Relaxed structures from a DFT study of gaseous BH2(OtBu); name: (tert-butoxy)borane

They can include metastable forms and fragments. An ion may have rearranged or come apart. Learned potentials proposed many of the starting structures.

The neutral form of BH2(OtBu) (1 B, 4 C, 11 H and 1 O atoms, singlet), relaxed in ωB97X-D3(BJ):
17
pbc="F F F"
B -1.254 -0.234 1.872
H -2.169 0.138 2.557
H -0.574 -1.176 2.19
C 1.379 0.284 0.48
C 0.022 0.147 -0.211
C -0.13 1.189 -1.317
C -0.186 -1.263 -0.763
O -1.036 0.454 0.739
H 1.491 -0.458 1.285
H 2.192 0.128 -0.246
H 1.487 1.291 0.911
H -0.02 2.202 -0.903
H -1.125 1.111 -1.779
H 0.634 1.042 -2.096
H 0.564 -1.482 -1.538
H -1.187 -1.352 -1.213
H -0.088 -2.018 0.032

The cation of BH2(OtBu) (1 B, 4 C, 11 H and 1 O atoms, charge +1, doublet), relaxed in ωB97X-D3(BJ):
17
pbc="F F F"
B 1.765 0.044 -1.69
H 2.855 -0.499 -1.595
H 1.619 0.842 -2.606
C -0.701 -1.474 0.548
C -0.235 -0.067 0.225
C -1.304 0.789 -0.455
C 0.491 0.636 1.354
O 0.798 -0.245 -0.893
H 0.122 -2.087 0.943
H -1.142 -1.964 -0.332
H -1.476 -1.398 1.326
H -2.102 0.938 0.288
H -1.734 0.279 -1.328
H -0.911 1.774 -0.744
H 1.32 0.024 1.739
H 0.864 1.623 1.045
H -0.228 0.785 2.174
